Relaxed structures: F-43m TmNiSb(110) on Fm-3m SrO(100)

3 cells of TmNiSb(110) on 6 of SrO(100), with [1-1-2] along [011]; the film is strained by +1.2% and −4.6% in the plane and +1.2% along its normal. The learned potential PET-MAD placed the film on the substrate, for up to three pairs of terminations. DFT then relaxed up to 6 Å on each side of the interface, with the rest of the substrate held and the rest of the film rigid, and the same atoms of each slab alone.

The interface (30 Ni, 42 O, 30 Sb, 42 Sr and 30 Tm atoms), relaxed in r2SCAN+rVV10:
174
Lattice="7.2816 0 0 0 10.9224 0 0 0 53.76" pbc="T T F"
Sr 0 0 7.396
Sr 3.64 0 7.396
Sr 0 3.641 7.396
Sr 3.64 3.641 7.396
Sr 0 7.282 7.396
Sr 3.64 7.282 7.396
O 1.819 1.816 7.467
O 5.46 1.816 7.467
O 1.819 5.457 7.467
O 5.46 5.457 7.467
O 1.819 9.098 7.467
O 5.46 9.098 7.467
O 3.639 0.001 9.947
O 7.28 0.001 9.947
Sr 1.821 1.822 9.946
Sr 5.462 1.822 9.946
O 3.639 3.642 9.947
O 7.28 3.642 9.947
Sr 1.821 5.463 9.946
Sr 5.462 5.463 9.946
O 3.639 7.283 9.947
O 7.28 7.283 9.947
Sr 1.821 9.104 9.946
Sr 5.462 9.104 9.946
Sr 0 0 12.527
Sr 3.641 0 12.527
O 1.82 1.82 12.527
O 5.461 1.82 12.527
Sr 0 3.641 12.527
Sr 3.641 3.641 12.527
O 1.82 5.461 12.527
O 5.461 5.461 12.527
Sr 0 7.282 12.527
Sr 3.641 7.282 12.527
O 1.82 9.102 12.527
O 5.461 9.102 12.527
O 0 0 15.102
O 3.641 0 15.102
Sr 1.82 1.82 15.102
Sr 5.461 1.82 15.102
O 0 3.641 15.102
O 3.641 3.641 15.102
Sr 1.82 5.461 15.102
Sr 5.461 5.461 15.102
O 0 7.282 15.102
O 3.641 7.282 15.102
Sr 1.82 9.102 15.102
Sr 5.461 9.102 15.102
Sr 0 0 17.676
Sr 3.641 0 17.676
O 1.82 1.82 17.676
O 5.461 1.82 17.676
Sr 0 3.641 17.676
Sr 3.641 3.641 17.676
O 1.82 5.461 17.676
O 5.461 5.461 17.676
Sr 0 7.282 17.676
Sr 3.641 7.282 17.676
O 1.82 9.102 17.676
O 5.461 9.102 17.676
Sr 1.813 1.817 20.204
Sr 1.829 9.099 20.243
Sr 5.462 9.1 20.208
O 3.638 0 20.277
O 7.278 0 20.279
Sr 5.452 1.82 20.25
O 0.042 3.616 20.277
O 3.592 3.592 20.272
Sr 1.835 5.449 20.263
Sr 5.447 5.465 20.255
O 3.686 7.323 20.268
O 7.243 7.3 20.259
O 5.423 1.754 22.618
O 1.835 9.145 22.605
O 1.891 5.408 22.69
O 5.399 5.501 22.662
Sr 3.708 3.629 22.9
Sr 7.198 3.722 22.904
Sr 0.078 7.2 22.854
Sr 3.579 7.287 22.908
Sr 7.271 10.908 22.864
Sr 3.628 10.916 22.975
O 1.651 1.826 23.523
O 5.601 9.058 23.464
Tm 1.279 1.796 25.65
Tm 5.876 9.026 25.609
Sb 5.898 3.487 25.993
Sb 1.067 7.188 26.026
Ni 5.963 0.837 26.075
Tm 3.532 5.4 26.148
Ni 1.041 4.512 26.164
Ni 3.467 8.108 26.216
Sb 3.538 10.777 26.183
Sb 7.187 10.798 28.105
Sb 2.288 3.482 28.209
Tm 7.189 5.376 28.245
Sb 4.782 7.217 28.227
Ni 7.143 8.136 28.249
Ni 2.29 0.848 28.268
Tm 4.792 1.748 28.251
Ni 4.7 4.49 28.275
Tm 2.314 9.016 28.303
Tm 1.093 1.737 30.445
Tm 3.531 5.393 30.448
Tm 5.976 9.058 30.438
Ni 5.947 0.814 30.464
Sb 5.933 3.552 30.476
Ni 1.094 4.449 30.465
Sb 1.073 7.187 30.47
Ni 3.531 8.094 30.484
Sb 3.506 10.843 30.471
Ni 2.307 0.817 32.68
Tm 4.759 1.747 32.68
Sb 2.302 3.547 32.679
Ni 4.734 4.458 32.68
Tm 7.186 5.388 32.68
Sb 4.729 7.188 32.679
Ni 7.161 8.098 32.68
Tm 2.332 9.029 32.68
Sb 7.157 10.829 32.679
Ni 5.947 0.817 34.91
Tm 1.118 1.747 34.91
Sb 5.943 3.547 34.909
Ni 1.093 4.458 34.91
Tm 3.545 5.388 34.91
Sb 1.089 7.188 34.909
Ni 3.52 8.098 34.91
Tm 5.972 9.029 34.91
Sb 3.516 10.829 34.909
Ni 2.307 0.817 37.14
Tm 4.759 1.747 37.14
Sb 2.302 3.547 37.139
Ni 4.734 4.458 37.14
Tm 7.186 5.388 37.14
Sb 4.729 7.188 37.139
Ni 7.161 8.098 37.14
Tm 2.332 9.029 37.14
Sb 7.157 10.829 37.139
Ni 5.947 0.817 39.37
Tm 1.118 1.747 39.37
Sb 5.943 3.547 39.369
Ni 1.093 4.458 39.37
Tm 3.545 5.388 39.37
Sb 1.089 7.188 39.369
Ni 3.52 8.098 39.37
Tm 5.972 9.029 39.37
Sb 3.516 10.829 39.369
Ni 2.307 0.817 41.599
Tm 4.759 1.747 41.6
Sb 2.302 3.547 41.599
Ni 4.734 4.458 41.599
Tm 7.186 5.388 41.6
Sb 4.729 7.188 41.599
Ni 7.161 8.098 41.599
Tm 2.332 9.029 41.6
Sb 7.157 10.829 41.599
Ni 5.927 0.838 43.868
Tm 1.122 1.753 43.86
Sb 5.946 3.538 43.885
Ni 1.073 4.478 43.868
Tm 3.549 5.394 43.86
Sb 1.091 7.178 43.885
Ni 3.5 8.119 43.868
Tm 5.976 9.035 43.86
Sb 3.518 10.819 43.885
Ni 2.247 0.865 45.972
Ni 4.674 4.506 45.972
Ni 7.101 8.147 45.972
Tm 4.803 1.725 46.171
Sb 2.316 3.486 46.224
Tm 7.23 5.366 46.171
Sb 4.743 7.127 46.224
Tm 2.376 9.006 46.171
Sb 7.17 10.767 46.224

The strained slab of F-43m TmNiSb(110) alone (30 Ni, 30 Sb and 30 Tm atoms), relaxed in r2SCAN+rVV10:
90
Lattice="7.2816 0 0 0 10.9224 0 0 0 33.6" pbc="T T F"
Sb 5.886 3.51 6.675
Sb 1.031 7.151 6.675
Sb 3.458 10.792 6.675
Tm 1.075 1.735 6.826
Tm 3.503 5.376 6.826
Tm 5.93 9.016 6.826
Ni 5.873 0.824 6.982
Ni 1.018 4.465 6.982
Ni 3.446 8.105 6.982
Ni 2.254 0.855 9.031
Tm 4.746 1.745 9.009
Sb 2.293 3.527 9.013
Ni 4.681 4.496 9.031
Tm 7.173 5.385 9.009
Sb 4.721 7.168 9.013
Ni 7.108 8.136 9.031
Tm 2.319 9.026 9.009
Sb 7.148 10.809 9.013
Tm 1.091 1.745 11.246
Sb 5.918 3.546 11.246
Tm 3.518 5.386 11.246
Sb 1.063 7.187 11.246
Tm 5.946 9.027 11.246
Sb 3.49 10.828 11.246
Ni 5.933 0.808 11.251
Ni 1.078 4.449 11.251
Ni 3.506 8.089 11.251
Ni 2.289 0.812 13.471
Tm 4.741 1.742 13.472
Sb 2.284 3.542 13.471
Ni 4.716 4.453 13.471
Tm 7.168 5.383 13.472
Sb 4.712 7.183 13.471
Ni 7.143 8.094 13.471
Tm 2.314 9.024 13.472
Sb 7.139 10.824 13.471
Ni 5.93 0.812 15.701
Tm 1.1 1.742 15.701
Sb 5.925 3.542 15.7
Ni 1.075 4.453 15.701
Tm 3.527 5.383 15.701
Sb 1.071 7.183 15.7
Ni 3.502 8.094 15.701
Tm 5.955 9.024 15.701
Sb 3.498 10.824 15.7
Ni 2.289 0.812 17.931
Tm 4.741 1.742 17.931
Sb 2.284 3.542 17.93
Ni 4.716 4.453 17.931
Tm 7.168 5.383 17.931
Sb 4.712 7.183 17.93
Ni 7.143 8.094 17.931
Tm 2.314 9.024 17.931
Sb 7.139 10.824 17.93
Ni 5.93 0.812 20.161
Tm 1.1 1.742 20.161
Sb 5.925 3.542 20.16
Ni 1.075 4.453 20.161
Tm 3.527 5.383 20.161
Sb 1.071 7.183 20.16
Ni 3.502 8.094 20.161
Tm 5.955 9.024 20.161
Sb 3.498 10.824 20.16
Ni 2.289 0.812 22.39
Tm 4.741 1.742 22.391
Sb 2.284 3.542 22.39
Ni 4.716 4.453 22.39
Tm 7.168 5.383 22.391
Sb 4.712 7.183 22.39
Ni 7.143 8.094 22.39
Tm 2.314 9.024 22.391
Sb 7.139 10.824 22.39
Ni 5.91 0.833 24.66
Tm 1.104 1.748 24.651
Sb 5.928 3.533 24.676
Ni 1.055 4.473 24.66
Tm 3.531 5.389 24.651
Sb 1.074 7.174 24.676
Ni 3.482 8.114 24.66
Tm 5.959 9.03 24.651
Sb 3.501 10.814 24.676
Ni 2.229 0.86 26.763
Ni 4.656 4.501 26.763
Ni 7.084 8.142 26.763
Tm 4.785 1.72 26.962
Sb 2.298 3.481 27.015
Tm 7.213 5.361 26.962
Sb 4.726 7.122 27.015
Tm 2.358 9.002 26.962
Sb 7.153 10.762 27.015
